Relaxed structures from a DFT study of Ni substituting for Al at the coincidence interface of NiAl(110) with Ta-terminated WC-type TaN(0001)

They can include metastable forms and reference structures, such as a clean host or a free molecule. Learned potentials proposed many of the starting structures, and made any amorphous part.

A periodic cell (Al77N60Ni79Ta80), relaxed in r2SCAN with the first 66 atoms held:
296
Lattice="-8.5906 8.0993 0 -5.7271 -12.149 0 -0.0582 0.4346 23.472" pbc="T T T"
Ni -6.718 -8.091 0.208
Ni -8.602 -3.862 0.227
Ni -9.191 -7.837 0.317
Ni -6.102 -4.305 0.259
Ni -3.56 -4.176 0.258
Ni -12.082 -3.805 0.308
Ni -11.728 -0.152 0.332
Ni -0.564 -0.095 0.284
Ni -8.913 0.208 0.302
Ni -9.167 4.173 0.252
Ni -5.968 4.305 0.345
Al -4.942 -9.923 0.364
Al -4.818 -6.424 0.356
Al -10.448 -5.653 0.384
Al -2.179 -2.166 0.442
Al -10.343 -2.115 0.378
Al -7.555 -1.764 0.414
Al -1.997 1.885 0.4
Al -10.459 2.085 0.374
Al -7.443 2.376 0.408
Al -7.668 6.096 0.378
Al -4.993 -2.033 0.492
Ni -3.462 -0.178 0.512
Ni -6.156 0.343 0.475
Al -4.598 2.141 0.517
Al -7.687 -6.005 0.758
N -4.347 -6.405 20.047
N -5.057 -9.253 20.054
N -7.192 -7.238 20.104
N -9.377 -5.212 20.108
N -6.496 -4.389 20.088
N -3.619 -3.574 20.053
N -11.529 -3.186 20.069
N -8.662 -2.391 20.101
N -5.774 -1.571 20.094
N -2.891 -0.736 20.09
N -10.801 -0.348 20.075
N -7.946 0.446 20.101
N -5.075 1.257 20.11
N -2.199 2.089 20.079
N -10.095 2.502 20.054
N -7.24 3.281 20.074
N -4.354 4.089 20.077
N -9.35 5.323 20.077
N -6.504 6.116 20.08
N -8.64 8.171 20.066
Ta -6.258 -10.439 21.516
Ta -8.389 -8.433 21.543
Ta -5.473 -7.631 21.539
Ta -10.57 -6.49 21.504
Ta -4.807 -4.744 21.475
Ta -12.706 -4.4 21.525
Ta -6.971 -2.798 21.55
Ta -4.045 -1.955 21.532
Ta -12.017 -1.556 21.528
Ta -1.183 -1.141 21.531
Ta -9.159 -0.771 21.541
Ta -11.3 1.288 21.519
Ta -8.502 2.066 21.524
Ta -5.632 2.887 21.543
Ta -10.563 4.123 21.522
Ta -7.689 4.861 21.549
Ta -7.681 -5.612 21.599
Ta -9.924 -3.611 21.555
Ta -6.274 0.002 21.598
Ta -3.388 0.92 21.597
Ni -3.378 -6.108 2.349
Ni -11.926 -1.973 2.342
Ni -6.307 -10.117 2.408
Al -4.817 -8.121 2.395
Ni -11.885 -5.942 2.379
Al -4.81 -4.058 2.413
Al -13.408 -3.993 2.359
Al -1.966 -4.045 2.375
Al -10.445 -3.924 2.403
Ni -8.957 -1.932 2.438
Al -10.429 0.049 2.376
Al -1.963 -0.016 2.436
Ni -9.01 2.118 2.377
Al -7.602 4.178 2.379
Ni -9.124 6.111 2.386
Al -7.704 -8.077 2.472
Ni -6.168 -6.08 2.537
Al -7.587 -3.974 2.476
Ni -3.461 -2.017 2.513
Ni -6.228 -1.941 2.548
Al -7.597 0.125 2.46
Al -4.808 0.062 2.525
Ni -3.344 2.043 2.529
Ni -6.149 2.141 2.492
Al -4.757 4.147 2.458
Ni -9.137 -5.994 2.58
Ni -11.938 -3.962 4.382
Ni -3.367 -3.983 4.423
Al -13.376 -1.971 4.391
Al -10.48 -1.966 4.417
Ni -11.908 0.039 4.388
Ni -0.495 0.036 4.416
Al -10.49 2.078 4.394
Ni -9.061 4.114 4.374
Al -7.634 6.135 4.411
Al -7.654 -10.08 4.487
Ni -9.103 -8.038 4.522
Ni -6.227 -8.045 4.454
Al -10.539 -6.004 4.524
Al -7.655 -6.027 4.523
Al -4.75 -6.039 4.465
Ni -9.062 -3.999 4.482
Ni -6.213 -4.036 4.497
Al -7.626 -1.975 4.548
Al -4.818 -1.978 4.545
Al -1.926 -1.984 4.456
Ni -3.384 0.029 4.536
Ni -9.04 0.058 4.463
Al -7.632 2.094 4.477
Al -4.778 2.075 4.543
Ni -6.195 4.095 4.457
Ni -6.207 0.066 4.567
Ni -6.196 -10.036 6.434
Al -4.749 -8.031 6.424
Ni -3.331 -5.984 6.434
Al -13.38 -3.988 6.404
Ni -11.934 -1.977 6.416
Al -10.503 0.054 6.435
Al -10.476 4.106 6.416
Al -7.617 4.088 6.449
Al -7.642 -8.027 6.511
Ni -11.97 -6.006 6.516
Ni -6.2 -6.022 6.516
Al -10.523 -4.008 6.472
Al -7.656 -3.994 6.543
Al -4.807 -3.965 6.484
Ni -9.093 -1.989 6.516
Ni -3.335 -1.988 6.491
Al -7.658 0.038 6.549
Al -1.906 0.064 6.461
Ni -9.081 2.076 6.472
Ni -3.342 2.087 6.531
Ni -9.054 6.124 6.463
Ni -9.093 -6.026 6.579
Ni -6.204 -1.971 6.637
Al -4.768 0.008 6.65
Ni -6.202 2.042 6.561
Al -4.798 4.099 6.558
Ni -12.032 -4.022 8.429
Ni -3.362 -3.977 8.351
Al -13.37 -1.951 8.442
Ni -11.911 0.021 8.427
Ni -0.479 0.078 8.408
Ni -9.021 4.075 8.402
Al -7.576 -9.975 8.527
Ni -6.124 -7.968 8.464
Al -4.74 -5.962 8.495
Al -10.535 -2.031 8.504
Al -1.93 -1.919 8.496
Ni -9.17 0.017 8.527
Ni -3.19 0.162 8.545
Al -7.691 2.016 8.549
Al -10.553 2.068 8.478
Al -7.676 6.083 8.538
Ni -9.027 -7.996 8.58
Al -10.576 -6.073 8.572
Al -7.612 -5.941 8.576
Ni -9.15 -4.018 8.557
Ni -6.176 -3.931 8.555
Al -7.668 -1.979 8.603
Ni -6.287 0.055 8.627
Al -4.722 2.069 8.595
Ni -6.261 4.016 8.596
Ni -4.661 -1.876 8.65
Al -10.527 4.165 10.193
Al -13.566 -4.017 10.436
Ni -11.994 -2.198 10.447
Ni -6.091 -9.74 10.507
Al -4.576 -7.917 10.459
Al -10.77 -4.214 10.503
Al -4.716 -3.505 10.489
Al -4.645 -0.195 10.506
Al -10.589 -0.113 10.544
Al -1.813 0.298 10.549
Al -7.434 -7.741 10.55
Ni -5.977 -5.772 10.596
Ni -3.481 -5.715 10.624
Al -7.695 -4.019 10.572
Al -7.846 0.246 10.596
Al -7.674 3.698 10.604
Al -4.744 4.107 10.58
Ni -9.175 -5.969 10.695
Ni -9.181 -2.108 10.666
Ni -6.453 -1.756 10.689
Ni -5.97 1.842 10.651
Ni -3.169 2.26 10.655
Ni -8.951 5.872 10.702
Ni -6.433 5.944 10.698
Ni -2.843 -1.797 10.78
Ni -9.613 2.069 10.755
Ta -6.284 -10.521 12.837
Ta -11.991 -1.501 12.823
Ta -10.548 4.11 12.826
Ta -8.498 -8.457 12.903
Ta -5.632 -7.639 12.885
Ta -10.556 -6.404 12.898
Ta -7.683 -5.667 12.88
Ta -4.844 -4.852 12.893
Ta -12.636 -4.39 12.886
Ta -9.781 -3.562 12.895
Ta -6.987 -2.779 12.909
Ta -4.195 -1.991 12.875
Ta -1.242 -1.18 12.884
Ta -9.119 -0.719 12.906
Ta -6.281 0.064 12.894
Ta -3.44 0.846 12.867
Ta -11.254 1.292 12.87
Ta -8.333 2.089 12.889
Ta -5.572 2.915 12.912
Ta -7.667 4.971 12.951
N -5.079 -9.267 14.318
N -4.358 -6.428 14.338
N -9.347 -5.204 14.349
N -6.504 -4.412 14.349
N -3.65 -3.588 14.317
N -11.485 -3.161 14.331
N -2.935 -0.767 14.326
N -10.792 -0.337 14.338
N -5.071 1.273 14.35
N -2.225 2.067 14.327
N -10.056 2.483 14.318
N -9.358 5.332 14.342
N -8.639 8.152 14.332
N -7.239 -7.244 14.358
N -8.642 -2.358 14.361
N -5.801 -1.565 14.36
N -7.916 0.465 14.371
N -7.209 3.316 14.383
N -4.364 4.122 14.374
N -6.481 6.146 14.368
Ta -6.262 -10.474 15.749
Ta -11.988 -1.558 15.746
Ta -10.556 4.109 15.74
Ta -8.413 -8.453 15.775
Ta -5.549 -7.644 15.758
Ta -10.553 -6.414 15.784
Ta -7.695 -5.613 15.777
Ta -4.831 -4.805 15.76
Ta -12.7 -4.385 15.763
Ta -9.837 -3.579 15.772
Ta -6.978 -2.779 15.782
Ta -4.116 -1.969 15.763
Ta -1.253 -1.154 15.761
Ta -9.123 -0.746 15.778
Ta -6.261 0.059 15.783
Ta -3.4 0.863 15.766
Ta -11.272 1.276 15.754
Ta -8.407 2.089 15.775
Ta -5.546 2.895 15.787
Ta -7.693 4.925 15.787
N -5.067 -9.257 17.196
N -7.217 -7.232 17.218
N -4.353 -6.424 17.197
N -9.358 -5.206 17.224
N -6.505 -4.401 17.218
N -3.632 -3.584 17.197
N -11.509 -3.178 17.206
N -8.647 -2.373 17.223
N -5.783 -1.563 17.222
N -2.92 -0.749 17.211
N -10.796 -0.347 17.205
N -7.93 0.46 17.224
N -5.065 1.267 17.227
N -2.205 2.078 17.21
N -10.081 2.492 17.198
N -7.216 3.294 17.225
N -4.353 4.101 17.224
N -9.367 5.325 17.206
N -6.498 6.137 17.218
N -8.645 8.16 17.2
Ta -6.259 -10.466 18.642
Ta -5.545 -7.63 18.646
Ta -4.83 -4.796 18.635
Ta -12.704 -4.397 18.648
Ta -11.989 -1.559 18.643
Ta -11.274 1.277 18.639
Ta -10.555 4.116 18.636
Ta -8.408 -8.448 18.662
Ta -10.556 -6.427 18.659
Ta -7.693 -5.613 18.681
Ta -9.843 -3.591 18.665
Ta -6.981 -2.778 18.668
Ta -4.109 -1.958 18.655
Ta -1.246 -1.149 18.652
Ta -9.128 -0.758 18.663
Ta -6.26 0.052 18.679
Ta -3.396 0.869 18.671
Ta -8.414 2.077 18.656
Ta -5.547 2.88 18.669
Ta -7.695 4.916 18.659

A periodic cell (Al77N60Ni79Ta80), relaxed in r2SCAN with the first 66 atoms held:
296
Lattice="-8.5906 8.0993 0 -5.7271 -12.149 0 -0.0582 0.4346 23.472" pbc="T T T"
Ni -6.718 -8.091 0.208
Ni -8.602 -3.862 0.227
Ni -9.191 -7.837 0.317
Ni -6.102 -4.305 0.259
Ni -3.56 -4.176 0.258
Ni -12.082 -3.805 0.308
Ni -11.728 -0.152 0.332
Ni -0.564 -0.095 0.284
Ni -8.913 0.208 0.302
Ni -9.167 4.173 0.252
Ni -5.968 4.305 0.345
Al -4.942 -9.923 0.364
Al -4.818 -6.424 0.356
Al -10.448 -5.653 0.384
Al -2.179 -2.166 0.442
Al -10.343 -2.115 0.378
Al -7.555 -1.764 0.414
Al -1.997 1.885 0.4
Al -10.459 2.085 0.374
Al -7.443 2.376 0.408
Al -7.668 6.096 0.378
Al -4.993 -2.033 0.492
Ni -3.462 -0.178 0.512
Ni -6.156 0.343 0.475
Al -4.598 2.141 0.517
Al -7.687 -6.005 0.758
N -4.347 -6.405 20.047
N -5.057 -9.253 20.054
N -7.192 -7.238 20.104
N -9.377 -5.212 20.108
N -6.496 -4.389 20.088
N -3.619 -3.574 20.053
N -11.529 -3.186 20.069
N -8.662 -2.391 20.101
N -5.774 -1.571 20.094
N -2.891 -0.736 20.09
N -10.801 -0.348 20.075
N -7.946 0.446 20.101
N -5.075 1.257 20.11
N -2.199 2.089 20.079
N -10.095 2.502 20.054
N -7.24 3.281 20.074
N -4.354 4.089 20.077
N -9.35 5.323 20.077
N -6.504 6.116 20.08
N -8.64 8.171 20.066
Ta -6.258 -10.439 21.516
Ta -8.389 -8.433 21.543
Ta -5.473 -7.631 21.539
Ta -10.57 -6.49 21.504
Ta -4.807 -4.744 21.475
Ta -12.706 -4.4 21.525
Ta -6.971 -2.798 21.55
Ta -4.045 -1.955 21.532
Ta -12.017 -1.556 21.528
Ta -1.183 -1.141 21.531
Ta -9.159 -0.771 21.541
Ta -11.3 1.288 21.519
Ta -8.502 2.066 21.524
Ta -5.632 2.887 21.543
Ta -10.563 4.123 21.522
Ta -7.689 4.861 21.549
Ta -7.681 -5.612 21.599
Ta -9.924 -3.611 21.555
Ta -6.274 0.002 21.598
Ta -3.388 0.92 21.597
Ni -3.374 -6.117 2.346
Ni -11.924 -1.982 2.346
Ni -6.301 -10.128 2.414
Al -4.814 -8.13 2.4
Ni -11.885 -5.952 2.384
Al -4.813 -4.07 2.41
Al -1.964 -4.052 2.372
Al -13.405 -4.002 2.364
Al -10.446 -3.935 2.409
Ni -8.963 -1.944 2.437
Al -10.429 0.038 2.377
Al -1.959 -0.025 2.435
Ni -9.012 2.11 2.378
Al -7.606 4.171 2.382
Ni -9.121 6.105 2.387
Al -7.707 -8.091 2.47
Ni -6.173 -6.093 2.534
Al -7.597 -3.986 2.476
Ni -6.233 -1.957 2.548
Ni -3.463 -2.025 2.514
Al -4.815 0.05 2.521
Al -7.604 0.114 2.455
Ni -3.347 2.028 2.53
Ni -6.158 2.131 2.495
Al -4.765 4.134 2.462
Ni -9.141 -6.01 2.585
Ni -11.933 -3.983 4.393
Ni -3.364 -4.002 4.411
Al -13.369 -1.992 4.4
Al -10.476 -1.991 4.427
Ni -11.897 0.02 4.395
Ni -0.493 0.02 4.426
Al -10.489 2.06 4.394
Ni -9.067 4.099 4.38
Al -7.635 6.118 4.418
Al -7.653 -10.101 4.489
Ni -9.111 -8.059 4.518
Ni -6.227 -8.069 4.455
Al -7.657 -6.054 4.525
Al -4.75 -6.067 4.456
Al -10.545 -6.028 4.533
Ni -6.226 -4.058 4.484
Ni -9.064 -4.028 4.5
Al -7.637 -2.001 4.547
Al -4.823 -1.997 4.545
Al -1.93 -2 4.457
Ni -9.04 0.037 4.466
Ni -6.232 0.049 4.546
Ni -3.382 0.012 4.519
Al -7.643 2.078 4.481
Al -4.791 2.059 4.537
Ni -6.211 4.079 4.471
Ni -6.193 -10.079 6.442
Al -4.739 -8.079 6.421
Ni -3.328 -6.028 6.426
Al -13.374 -4.025 6.422
Al -4.819 -4.025 6.435
Ni -11.916 -2.021 6.434
Al -10.494 0.011 6.445
Al -10.489 4.08 6.415
Al -7.647 -8.069 6.503
Ni -6.199 -6.077 6.511
Ni -11.976 -6.048 6.531
Al -10.514 -4.05 6.504
Ni -9.086 -2.032 6.533
Ni -3.359 -1.999 6.522
Al -1.922 0.033 6.465
Ni -9.085 2.041 6.484
Ni -3.358 2.062 6.519
Al -7.646 4.06 6.482
Ni -9.06 6.1 6.457
Ni -9.092 -6.064 6.584
Al -7.642 -4.035 6.57
Ni -6.21 -2.002 6.632
Al -7.658 0.003 6.561
Al -4.788 0.017 6.581
Ni -6.228 2.024 6.563
Al -4.811 4.068 6.563
Ni -3.404 -4.047 8.294
Ni -6.122 -8.052 8.444
Al -13.34 -2.019 8.448
Ni -11.903 -0.03 8.435
Ni -0.499 0.057 8.419
Al -7.615 -10.037 8.499
Al -4.742 -6.042 8.492
Ni -12.028 -4.097 8.468
Al -10.525 -2.098 8.541
Al -1.877 -1.977 8.5
Ni -9.163 -0.04 8.542
Ni -3.266 0.048 8.541
Al -10.559 2.007 8.479
Ni -9.097 4.016 8.455
Al -7.699 6.026 8.546
Ni -9.033 -8.045 8.577
Al -10.571 -6.12 8.576
Al -7.599 -6.011 8.571
Ni -9.113 -4.08 8.61
Ni -6.114 -4.021 8.574
Al -7.663 -2.03 8.623
Ni -6.223 0.011 8.626
Al -7.71 1.976 8.566
Al -4.736 2.045 8.585
Ni -6.28 3.978 8.622
Al -4.715 -2 8.7
Al -2.154 -3.988 10.209
Ni -6.13 -9.878 10.424
Al -4.598 -8.081 10.456
Al -7.415 -7.852 10.53
Al -10.747 -4.331 10.541
Al -13.6 -4.111 10.455
Ni -11.978 -2.315 10.512
Al -1.852 0.263 10.546
Ni -5.994 -5.9 10.578
Ni -3.527 -5.917 10.641
Al -7.543 -4.031 10.585
Ni -4.615 -3.643 10.644
Al -10.592 -0.165 10.561
Al -4.656 -0.048 10.587
Al -7.817 0.158 10.598
Ni -6.058 1.898 10.609
Al -7.757 3.698 10.601
Al -4.745 4.126 10.581
Ni -9.024 -6.005 10.674
Ni -9.134 -2.159 10.684
Ni -6.324 -1.78 10.704
Ni -9.625 2.048 10.741
Ni -3.209 2.237 10.65
Ni -9.06 5.784 10.689
Ni -6.514 5.909 10.708
Ni -2.918 -1.773 10.766
Ta -6.274 -10.515 12.82
Ta -4.868 -4.826 12.829
Ta -11.991 -1.498 12.846
Ta -10.535 4.113 12.819
Ta -8.498 -8.45 12.903
Ta -5.621 -7.626 12.882
Ta -10.55 -6.398 12.891
Ta -7.682 -5.655 12.887
Ta -12.629 -4.379 12.895
Ta -9.777 -3.55 12.897
Ta -6.994 -2.759 12.919
Ta -4.214 -1.988 12.855
Ta -1.227 -1.177 12.88
Ta -9.121 -0.715 12.919
Ta -6.279 0.075 12.908
Ta -3.419 0.85 12.894
Ta -11.244 1.286 12.875
Ta -8.333 2.084 12.888
Ta -5.568 2.911 12.902
Ta -7.662 4.974 12.946
N -5.076 -9.26 14.319
N -4.356 -6.421 14.323
N -6.503 -4.402 14.344
N -3.652 -3.583 14.297
N -11.482 -3.155 14.338
N -2.929 -0.766 14.326
N -10.79 -0.332 14.349
N -2.219 2.074 14.331
N -10.055 2.487 14.319
N -9.354 5.335 14.336
N -8.635 8.158 14.329
N -7.236 -7.241 14.359
N -9.345 -5.198 14.35
N -8.646 -2.351 14.372
N -5.795 -1.556 14.365
N -7.916 0.47 14.378
N -5.066 1.278 14.357
N -7.205 3.317 14.378
N -4.363 4.127 14.369
N -6.476 6.15 14.366
Ta -6.26 -10.47 15.746
Ta -4.829 -4.801 15.743
Ta -10.557 4.113 15.734
Ta -8.41 -8.448 15.775
Ta -5.547 -7.638 15.755
Ta -10.551 -6.411 15.781
Ta -7.692 -5.608 15.777
Ta -12.698 -4.382 15.764
Ta -9.836 -3.576 15.776
Ta -6.975 -2.774 15.784
Ta -4.113 -1.966 15.756
Ta -11.987 -1.553 15.754
Ta -1.251 -1.152 15.758
Ta -9.123 -0.741 15.785
Ta -6.258 0.063 15.788
Ta -3.396 0.866 15.772
Ta -11.273 1.282 15.755
Ta -8.406 2.093 15.775
Ta -5.543 2.899 15.784
Ta -7.69 4.927 15.785
N -5.068 -9.254 17.196
N -7.216 -7.229 17.217
N -4.353 -6.419 17.192
N -9.357 -5.204 17.224
N -6.502 -4.399 17.215
N -3.631 -3.582 17.19
N -11.508 -3.176 17.209
N -8.646 -2.37 17.226
N -5.78 -1.561 17.223
N -2.917 -0.748 17.211
N -10.796 -0.343 17.208
N -7.929 0.463 17.227
N -5.063 1.27 17.229
N -2.202 2.081 17.21
N -10.08 2.496 17.197
N -7.214 3.297 17.224
N -4.351 4.104 17.222
N -9.365 5.327 17.203
N -6.496 6.138 17.217
N -8.644 8.163 17.2
Ta -6.259 -10.464 18.641
Ta -5.544 -7.628 18.645
Ta -4.829 -4.794 18.631
Ta -12.704 -4.396 18.648
Ta -11.989 -1.558 18.645
Ta -11.274 1.28 18.639
Ta -10.555 4.117 18.634
Ta -8.407 -8.446 18.662
Ta -10.556 -6.426 18.658
Ta -7.692 -5.612 18.68
Ta -9.842 -3.59 18.666
Ta -6.979 -2.777 18.668
Ta -4.108 -1.957 18.653
Ta -1.246 -1.148 18.651
Ta -9.127 -0.756 18.665
Ta -6.259 0.053 18.68
Ta -3.395 0.869 18.672
Ta -8.413 2.079 18.656
Ta -5.547 2.882 18.669
Ta -7.695 4.918 18.658

A periodic cell (Al77N60Ni79Ta80), relaxed in r2SCAN with the first 66 atoms held:
296
Lattice="-8.5906 8.0993 0 -5.7271 -12.149 0 -0.0582 0.4346 23.472" pbc="T T T"
Ni -6.718 -8.091 0.208
Ni -8.602 -3.862 0.227
Ni -9.191 -7.837 0.317
Ni -6.102 -4.305 0.259
Ni -3.56 -4.176 0.258
Ni -12.082 -3.805 0.308
Ni -11.728 -0.152 0.332
Ni -0.564 -0.095 0.284
Ni -8.913 0.208 0.302
Ni -9.167 4.173 0.252
Ni -5.968 4.305 0.345
Al -4.942 -9.923 0.364
Al -4.818 -6.424 0.356
Al -10.448 -5.653 0.384
Al -2.179 -2.166 0.442
Al -10.343 -2.115 0.378
Al -7.555 -1.764 0.414
Al -1.997 1.885 0.4
Al -10.459 2.085 0.374
Al -7.443 2.376 0.408
Al -7.668 6.096 0.378
Al -4.993 -2.033 0.492
Ni -3.462 -0.178 0.512
Ni -6.156 0.343 0.475
Al -4.598 2.141 0.517
Al -7.687 -6.005 0.758
N -4.347 -6.405 20.047
N -5.057 -9.253 20.054
N -7.192 -7.238 20.104
N -9.377 -5.212 20.108
N -6.496 -4.389 20.088
N -3.619 -3.574 20.053
N -11.529 -3.186 20.069
N -8.662 -2.391 20.101
N -5.774 -1.571 20.094
N -2.891 -0.736 20.09
N -10.801 -0.348 20.075
N -7.946 0.446 20.101
N -5.075 1.257 20.11
N -2.199 2.089 20.079
N -10.095 2.502 20.054
N -7.24 3.281 20.074
N -4.354 4.089 20.077
N -9.35 5.323 20.077
N -6.504 6.116 20.08
N -8.64 8.171 20.066
Ta -6.258 -10.439 21.516
Ta -8.389 -8.433 21.543
Ta -5.473 -7.631 21.539
Ta -10.57 -6.49 21.504
Ta -4.807 -4.744 21.475
Ta -12.706 -4.4 21.525
Ta -6.971 -2.798 21.55
Ta -4.045 -1.955 21.532
Ta -12.017 -1.556 21.528
Ta -1.183 -1.141 21.531
Ta -9.159 -0.771 21.541
Ta -11.3 1.288 21.519
Ta -8.502 2.066 21.524
Ta -5.632 2.887 21.543
Ta -10.563 4.123 21.522
Ta -7.689 4.861 21.549
Ta -7.681 -5.612 21.599
Ta -9.924 -3.611 21.555
Ta -6.274 0.002 21.598
Ta -3.388 0.92 21.597
Ni -11.923 -1.969 2.341
Ni -6.306 -10.109 2.412
Al -4.814 -8.115 2.397
Ni -3.376 -6.1 2.354
Ni -11.884 -5.934 2.373
Al -13.408 -3.985 2.358
Al -4.809 -4.05 2.415
Al -1.967 -4.036 2.377
Al -10.442 -3.92 2.402
Ni -8.961 -1.924 2.43
Al -1.962 -0.006 2.432
Al -10.429 0.059 2.379
Ni -9.017 2.129 2.379
Al -7.605 4.183 2.377
Ni -9.124 6.12 2.381
Al -7.7 -8.07 2.475
Ni -6.165 -6.07 2.543
Al -7.586 -3.966 2.472
Ni -3.465 -2.006 2.511
Ni -6.229 -1.931 2.542
Al -7.605 0.137 2.457
Al -4.813 0.074 2.528
Ni -6.151 2.147 2.499
Ni -3.348 2.055 2.537
Al -4.758 4.155 2.457
Ni -9.131 -5.987 2.58
Ni -3.366 -3.962 4.426
Ni -11.934 -3.95 4.378
Al -13.37 -1.956 4.392
Al -10.478 -1.951 4.413
Al -1.925 -1.964 4.446
Ni -11.901 0.052 4.387
Ni -0.49 0.052 4.418
Al -10.487 2.098 4.41
Ni -9.062 4.135 4.377
Al -7.629 6.152 4.403
Al -7.651 -10.062 4.493
Ni -9.104 -8.024 4.521
Ni -6.22 -8.031 4.46
Al -10.535 -5.989 4.519
Al -7.651 -6.014 4.527
Al -4.741 -6.023 4.474
Ni -9.059 -3.985 4.482
Ni -6.217 -4.014 4.497
Al -7.645 -1.953 4.531
Al -4.82 -1.953 4.541
Ni -9.038 0.082 4.477
Ni -3.376 0.056 4.519
Al -7.636 2.118 4.479
Ni -6.2 4.12 4.452
Ni -6.244 0.089 4.567
Al -4.801 2.096 4.56
Ni -6.183 -10.02 6.441
Al -4.737 -8.014 6.426
Al -13.369 -3.969 6.404
Ni -11.922 -1.961 6.415
Al -10.501 0.079 6.44
Al -10.491 4.139 6.42
Ni -9.042 6.15 6.438
Al -7.636 -8.013 6.509
Ni -11.962 -5.988 6.505
Ni -6.194 -6.008 6.522
Ni -3.314 -5.96 6.462
Al -10.515 -3.993 6.473
Al -7.657 -3.981 6.549
Al -4.805 -3.956 6.471
Ni -9.096 -1.961 6.511
Ni -3.332 -1.942 6.5
Al -1.907 0.087 6.458
Ni -9.067 2.123 6.472
Ni -3.347 2.115 6.535
Al -7.617 4.105 6.456
Ni -9.092 -6.014 6.576
Ni -6.253 -1.934 6.576
Al -7.674 0.106 6.626
Al -4.786 0.082 6.566
Ni -6.256 2.081 6.63
Al -4.8 4.112 6.551
Ni -12.017 -4.023 8.432
Ni -3.382 -3.929 8.387
Al -13.336 -1.936 8.447
Ni -11.909 0.082 8.432
Ni -0.476 0.134 8.401
Ni -9.03 4.127 8.373
Al -7.594 -9.982 8.516
Ni -6.112 -7.971 8.46
Al -4.731 -5.95 8.503
Al -10.549 -2.037 8.516
Al -4.743 -1.89 8.549
Al -1.838 -1.914 8.487
Ni -9.212 -0.041 8.54
Ni -3.245 0.105 8.529
Al -10.455 2.072 8.489
Al -7.663 6.101 8.525
Ni -9.027 -8.01 8.57
Al -10.574 -6.09 8.567
Al -7.612 -5.956 8.576
Ni -9.151 -4.033 8.568
Ni -6.17 -3.922 8.575
Al -7.698 -1.967 8.595
Ni -6.185 0.063 8.626
Al -4.754 2.084 8.598
Ni -6.265 4.03 8.566
Ni -7.774 2.004 8.673
Al -10.517 4.117 10.192
Al -13.582 -4.063 10.433
Ni -6.103 -9.806 10.464
Al -4.592 -7.968 10.459
Al -7.426 -7.794 10.541
Al -10.767 -4.281 10.517
Ni -11.989 -2.273 10.495
Al -7.827 0.327 10.53
Al -1.837 0.254 10.535
Al -7.692 3.6 10.531
Ni -6.006 -5.818 10.595
Ni -3.495 -5.773 10.624
Al -7.683 -4.014 10.571
Al -4.744 -3.6 10.575
Al -10.608 -0.157 10.554
Al -4.62 -0.136 10.584
Al -4.738 4.11 10.574
Ni -9.106 -5.994 10.687
Ni -9.176 -2.121 10.663
Ni -2.883 -1.862 10.712
Ni -6.428 -1.739 10.664
Ni -5.926 1.847 10.678
Ni -3.174 2.241 10.658
Ni -8.965 5.822 10.702
Ni -6.466 5.893 10.692
Ni -9.654 2.017 10.815
Ta -6.29 -10.527 12.825
Ta -11.994 -1.506 12.837
Ta -10.555 4.102 12.827
Ta -8.499 -8.454 12.906
Ta -5.628 -7.645 12.889
Ta -10.555 -6.407 12.891
Ta -7.682 -5.668 12.883
Ta -4.847 -4.873 12.921
Ta -12.641 -4.397 12.881
Ta -9.779 -3.559 12.888
Ta -6.98 -2.783 12.905
Ta -4.19 -1.997 12.871
Ta -1.244 -1.191 12.875
Ta -9.108 -0.715 12.889
Ta -6.282 0.06 12.893
Ta -3.43 0.855 12.883
Ta -11.257 1.278 12.878
Ta -8.329 2.086 12.896
Ta -5.57 2.917 12.915
Ta -7.669 4.951 12.926
N -5.081 -9.274 14.321
N -9.348 -5.205 14.345
N -3.651 -3.595 14.32
N -11.486 -3.166 14.326
N -2.934 -0.771 14.325
N -10.787 -0.343 14.34
N -2.223 2.067 14.331
N -10.058 2.477 14.323
N -9.357 5.324 14.333
N -8.642 8.146 14.323
N -7.24 -7.248 14.362
N -4.356 -6.441 14.352
N -6.505 -4.415 14.354
N -8.64 -2.36 14.354
N -5.799 -1.569 14.357
N -7.914 0.463 14.37
N -5.072 1.272 14.352
N -7.209 3.312 14.384
N -4.364 4.122 14.375
N -6.486 6.138 14.358
Ta -6.263 -10.479 15.746
Ta -11.987 -1.563 15.748
Ta -10.556 4.105 15.741
Ta -8.413 -8.454 15.778
Ta -5.55 -7.649 15.762
Ta -10.555 -6.415 15.78
Ta -7.696 -5.615 15.779
Ta -4.831 -4.809 15.768
Ta -12.701 -4.39 15.758
Ta -9.837 -3.582 15.769
Ta -6.977 -2.781 15.781
Ta -4.115 -1.972 15.762
Ta -1.253 -1.159 15.756
Ta -9.122 -0.75 15.774
Ta -6.26 0.056 15.783
Ta -3.4 0.86 15.77
Ta -11.271 1.27 15.758
Ta -8.407 2.085 15.777
Ta -5.545 2.893 15.788
Ta -7.693 4.921 15.781
N -5.068 -9.261 17.197
N -7.218 -7.234 17.22
N -4.353 -6.428 17.201
N -9.359 -5.208 17.222
N -6.506 -4.403 17.22
N -3.632 -3.585 17.198
N -11.509 -3.182 17.205
N -8.647 -2.374 17.221
N -5.782 -1.565 17.222
N -2.919 -0.752 17.211
N -10.794 -0.35 17.205
N -7.929 0.457 17.223
N -5.065 1.265 17.227
N -2.204 2.076 17.211
N -10.08 2.489 17.199
N -7.216 3.293 17.224
N -4.353 4.1 17.224
N -9.366 5.322 17.203
N -6.499 6.134 17.214
N -8.645 8.157 17.198
Ta -6.259 -10.468 18.641
Ta -5.545 -7.632 18.647
Ta -4.83 -4.797 18.637
Ta -12.704 -4.399 18.646
Ta -11.989 -1.561 18.643
Ta -11.274 1.275 18.64
Ta -10.555 4.115 18.636
Ta -8.408 -8.449 18.663
Ta -10.557 -6.428 18.658
Ta -7.693 -5.614 18.681
Ta -9.843 -3.592 18.664
Ta -6.981 -2.779 18.668
Ta -4.109 -1.959 18.655
Ta -1.246 -1.151 18.65
Ta -9.127 -0.759 18.662
Ta -6.26 0.051 18.679
Ta -3.396 0.867 18.672
Ta -8.413 2.075 18.656
Ta -5.548 2.88 18.669
Ta -7.695 4.916 18.657
